Relaxed surfaces of TaO2F (P3121)

Miller indices refer to the conventional cell with roughly a = 5.6 Å, c = 6.7 Å. A slab's termination, or an adsorbate's site, needn't be the most stable one. Unless it was free, the lattice is the bulk crystal's, which may come from another functional.

A (10-11) slab (18 F, 36 O and 18 Ta atoms), relaxed in r2SCAN:
72
Lattice="5.556 0 0 0 16.5211 0 0 0 26.6733" pbc="T T F"
O 4.63 11.918 7.235
O 1.732 3.628 7.295
F 4.645 6.545 7.66
Ta 4.465 11.92 8.932
Ta 1.736 3.659 9.004
O 0.453 15.912 9.019
F 3.298 1.999 9.146
O 3.14 10.476 9.233
O 3.138 13.345 9.165
F 3.206 15.994 9.15
F 0.414 10.447 9.277
O 0.443 2.123 9.379
O 3.3 4.792 9.42
O 0.499 5.03 9.443
F 0.408 7.912 9.401
Ta 4.516 6.156 9.493
O 3.119 7.693 9.452
O 0.402 13.184 9.454
Ta 4.823 0.746 9.57
Ta 1.687 14.466 9.592
Ta 1.995 9.084 9.695
F 1.998 3.366 11.291
O 4.719 0.543 11.377
O 4.612 6.476 11.434
F 4.653 11.698 11.395
O 1.804 14.741 11.401
O 1.944 9.16 11.524
O 0.597 2.018 13.223
O 3.397 2.251 13.205
Ta 1.779 3.444 13.231
O 0.52 4.861 13.177
F 3.228 4.94 13.185
F 0.456 13.248 13.171
O 3.268 13.154 13.219
Ta 4.578 0.888 13.33
Ta 4.838 6.294 13.337
Ta 4.578 11.7 13.343
Ta 2.07 14.554 13.337
Ta 1.779 9.143 13.443
F 3.228 7.648 13.488
O 0.52 7.727 13.496
O 3.397 10.336 13.469
O 0.597 10.569 13.45
F 0.456 15.86 13.502
O 3.268 15.955 13.455
O 1.944 3.427 15.15
O 4.612 6.112 15.239
F 4.653 0.89 15.278
O 4.719 12.045 15.296
O 1.804 14.368 15.272
F 1.998 9.221 15.382
Ta 1.995 3.504 16.979
Ta 4.823 11.841 17.103
Ta 1.687 14.643 17.081
O 3.119 4.895 17.221
Ta 4.516 6.431 17.18
O 0.499 7.557 17.23
O 0.402 15.925 17.219
F 0.408 4.676 17.272
O 3.3 7.795 17.253
O 0.443 10.464 17.294
F 0.414 2.141 17.397
O 3.14 2.112 17.44
F 3.298 10.589 17.528
F 3.206 13.115 17.523
O 3.138 15.764 17.508
Ta 4.465 0.668 17.742
Ta 1.736 8.929 17.669
O 0.453 13.197 17.654
F 4.645 6.043 19.014
O 4.63 0.669 19.438
O 1.732 8.959 19.378

A (10-10) slab (9 F, 18 O and 9 Ta atoms), relaxed in r2SCAN with the first 16 atoms held:
36
Lattice="5.556 0 0 0 6.7145 0 0 0 30.0567" pbc="T T F"
F 1.944 1.119 12.262
Ta 4.823 4.476 12.262
O 0.463 3.26 12.973
F 3.195 3.357 12.983
O 4.552 5.498 13.91
Ta 1.756 2.238 14.032
O 3.319 1.216 14.622
O 0.541 1.022 14.713
Ta 4.534 0 15.302
O 1.774 3.454 15.425
F 0.417 5.595 16.351
O 3.241 5.692 16.362
F 4.722 1.119 17.073
Ta 2.045 4.476 17.073
O 3.241 3.26 17.785
F 0.417 3.357 17.795
F 4.505 2.714 7.598
O 1.793 5.327 9.159
Ta 4.628 2.13 9.354
O 0.61 1.194 9.646
O 3.311 0.962 9.745
Ta 1.799 6.518 10.403
O 4.518 3.497 10.567
O 0.402 5.71 11.517
F 3.192 5.605 11.565
O 1.715 5.466 18.749
Ta 4.561 2.258 18.879
O 0.544 1.25 19.459
O 3.272 1.151 19.613
Ta 1.793 6.682 20.095
O 4.571 3.55 20.211
F 3.224 5.816 21.164
O 0.575 6.041 21.405
Ta 5.186 4.435 21.82
O 0.915 3.353 22.196
F 4.166 4.449 23.375

A (01-12) slab (12 F, 24 O and 12 Ta atoms), relaxed in r2SCAN:
48
Lattice="5.556 0 0 0 11.7342 0 0 0 26.1242" pbc="T T F"
F 1.377 6.287 7.388
O 3.367 10.345 7.723
O 0.531 2.788 7.792
O 1.965 0.687 8.966
Ta 1.676 2.554 9.05
O 1.647 8.541 8.956
Ta 2.273 10.491 9.043
F 2.251 4.538 9.057
Ta 1.835 6.742 9.128
O 3.535 6.693 9.97
F 0.35 10.555 10.145
F 3.561 2.638 10.171
O 0.62 6.385 10.459
O 0.669 2.704 10.644
O 3.324 10.284 10.564
Ta 4.535 6.434 11.55
F 4.925 8.478 11.731
O 4.554 0.74 11.751
Ta 4.784 2.642 11.809
O 4.508 4.602 11.757
Ta 4.728 10.617 11.831
O 3.026 6.689 12.738
O 0.886 10.611 12.773
F 2.997 2.711 12.902
F 0.219 6.566 13.222
O 0.248 2.587 13.387
O 3.664 10.4 13.352
Ta 2.006 6.635 14.315
Ta 1.95 10.393 14.293
F 2.147 0.799 14.393
O 1.73 4.674 14.367
O 1.776 8.537 14.373
Ta 1.757 2.842 14.574
O 3.447 6.573 15.48
O 0.546 10.727 15.56
O 3.398 2.892 15.666
F 0.783 6.639 15.953
F 3.128 10.456 15.979
O 0.757 2.583 16.154
Ta 4.613 2.534 16.996
F 5.029 4.739 17.067
Ta 4.453 6.722 17.075
Ta 5.051 10.52 17.081
O 4.425 0.736 17.169
O 4.743 8.589 17.158
O 3.309 6.489 18.333
O 0.589 10.666 18.401
F 4.155 2.99 18.737

A (01-11) slab (9 F, 18 O and 9 Ta atoms), relaxed in r2SCAN with the first 16 atoms held:
36
Lattice="5.556 0 0 -2.778 8.2605 0 0 0 27.3502" pbc="T T F"
F 1.944 3.712 11.361
O 0.463 1.557 12.03
F 3.195 1.473 12.078
Ta 1.756 5.653 12.149
O 1.774 7.453 12.572
O 3.319 5.166 13.223
Ta 4.823 0.983 13.317
O 0.541 5.061 13.41
O 4.552 2.775 14.061
Ta -1.022 4.574 14.485
O 0.463 0.409 14.603
F 3.195 0.494 14.555
F -0.834 6.515 15.272
O 3.241 4.36 15.941
F 0.417 4.275 15.989
Ta 1.756 0.196 16.06
F 4.532 2.355 6.698
O 0.234 7.066 8.08
Ta -0.968 2.954 8.452
O -1.241 4.743 8.503
O 0.607 2.509 9.302
Ta -0.689 6.466 9.422
O 3.299 2.193 9.464
O 1.674 0.022 10.134
F 3.083 6.025 10.501
O 0.497 5.792 10.628
Ta 1.762 1.755 10.682
O 1.898 1.932 16.383
O 0.412 7.832 17.236
Ta 2.167 3.659 17.443
O -2.276 7.999 17.411
O 1.957 5.564 18.231
Ta 1.803 7.336 18.314
F 0.622 3.159 18.418
O 3.381 2.99 18.461
F 1.632 7.859 20.079

A (02-23) slab (21 F, 42 O and 21 Ta atoms), relaxed in r2SCAN with the first 39 atoms held:
84
Lattice="5.556 0 0 -2.778 19.7156 0 0 0 28.6648" pbc="T T F"
O 0.541 14.176 11.772
F 1.944 4.285 11.874
O 3.319 14.11 11.976
Ta 1.756 6.344 12.261
O 1.774 8.191 12.319
O 0.463 17.884 12.43
F -2.361 17.957 12.366
Ta 2.045 10.095 12.694
F 3.195 2.232 13.021
O 0.463 2.306 12.957
O 1.774 11.998 13.068
Ta 1.756 13.846 13.126
O 3.319 6.079 13.411
F 1.944 15.904 13.513
O 0.541 6.014 13.615
Ta 1.756 17.963 13.9
O 4.552 0.095 13.958
F 0.417 9.861 14.005
O 3.241 9.787 14.069
Ta 4.823 1.998 14.332
O 0.463 13.925 14.596
O 4.552 3.902 14.707
F 3.195 13.851 14.66
Ta 4.534 5.749 14.765
O -2.237 17.699 15.05
F -0.834 7.808 15.152
O 0.541 17.633 15.254
Ta -1.022 9.867 15.539
F 3.195 1.765 15.643
O -1.004 11.714 15.596
O 0.463 1.691 15.708
Ta -0.733 13.618 15.971
O 3.241 5.828 16.235
F 0.417 5.755 16.299
O -1.004 15.521 16.346
Ta -1.022 17.368 16.404
O 0.541 9.602 16.689
F -0.834 19.427 16.79
O 3.319 9.537 16.892
F -0.116 2.13 7.694
F 2.955 2.808 7.724
O 0.718 6.885 8.204
O 3.436 10.942 8.569
O 4.393 4.894 8.829
Ta 4.375 3.062 8.908
F -1.816 14.199 8.999
Ta -0.531 6.692 9.369
O -0.97 8.605 9.571
O 0.458 18.444 9.681
Ta -1.124 10.439 9.872
O 0.401 2.752 10.16
F -0.474 12.425 10.196
O 3.272 2.484 10.326
O -1.063 16.271 10.604
F 3.13 6.459 10.739
Ta -1.028 14.459 10.664
O 0.424 6.248 10.893
Ta -0.635 18.239 10.999
O 1.608 0.396 11.23
F 0.595 10.347 11.249
Ta 1.68 2.261 11.365
O 3.279 10.461 11.372
Ta 1.751 1.789 17.092
O 1.623 3.588 17.338
O 0.472 13.245 17.334
F 3.399 13.371 17.474
Ta 2.114 5.53 17.624
O -2.316 17.514 17.838
Ta 1.758 9.276 17.985
F 0.343 17.249 17.985
O 1.722 7.452 18.064
O 3.289 1.568 18.345
F 2.293 11.296 18.426
O 0.591 1.247 18.558
Ta 1.688 13.283 18.768
O 3.126 5.196 18.989
O 1.851 15.135 19.034
Ta 2.163 17.038 19.257
Ta 4.567 0.95 19.475
F 1.008 9.526 19.676
O 1.471 18.907 19.733
O 0.818 12.8 20.168
O -2.308 16.976 20.596
F 4.518 1.849 21.092

A (0001) slab (18 F, 36 O and 18 Ta atoms), relaxed in r2SCAN:
72
Lattice="5.556 0 0 0 9.6232 0 0 0 35.2375" pbc="T T F"
F 4.18 7.219 7.052
O 2.006 3.081 7.262
O 2.241 5.552 8.648
Ta 3.404 6.947 8.712
Ta 1.893 3.479 8.926
O 2.777 8.544 9.445
O 0.147 3.877 9.533
O 1.995 1.687 9.739
O 4.659 6.333 9.859
F 0.294 9.163 10.2
F 3.286 3.915 10.306
Ta 2.02 0.115 10.773
Ta 5.046 4.769 11.071
O 3.52 0.765 11.848
O 0.967 5.522 11.845
O 2.026 8.108 12.071
F 0.812 0.949 12.201
O 4.904 3.248 12.183
F 3.636 5.703 12.188
Ta 4.602 1.652 13.146
Ta 1.943 6.657 13.166
F 2.035 4.702 14.134
F 4.818 9.485 14.106
O 3.283 2.282 14.26
O 0.569 7.142 14.301
O 0.493 2.249 14.43
O 3.37 7.098 14.375
Ta 1.837 3.032 15.369
Ta 4.68 7.832 15.46
F 3.408 4.129 16.407
O 0.663 4.217 16.382
F 0.607 8.967 16.39
O 3.427 9.012 16.364
O 1.974 1.743 16.718
O 4.724 6.529 16.751
Ta 2.208 0.043 17.61
Ta 4.986 4.768 17.627
O 4.752 3.068 18.52
O 1.946 7.906 18.486
F 0.63 0.682 18.83
F 3.385 5.468 18.848
O 3.441 0.594 18.855
O 0.649 5.423 18.873
Ta 1.902 6.602 19.778
Ta 4.615 1.779 19.868
O 3.271 2.563 20.807
O 0.592 7.337 20.863
O 3.347 7.293 20.937
O 0.505 2.53 20.978
F 4.813 0.11 21.104
F 2.04 4.95 21.132
Ta 1.824 3.16 22.092
Ta 4.721 7.778 22.072
F 3.59 3.862 23.037
F 0.858 8.732 23.05
O 2.126 1.564 23.054
O 4.804 6.327 23.166
O 0.742 4.046 23.389
O 3.745 8.913 23.392
Ta 2.268 0.043 24.167
Ta 4.798 4.697 24.464
F 0.508 0.897 24.932
F 3.072 5.272 25.038
O 1.881 8.102 25.378
O 4.773 3.125 25.498
O 2.925 0.935 25.704
O 5.555 5.891 25.792
Ta 4.671 1.333 26.311
Ta 0.626 7.488 26.526
O 5.019 8.883 26.589
O 4.784 1.731 27.976
F 1.402 7.216 28.186
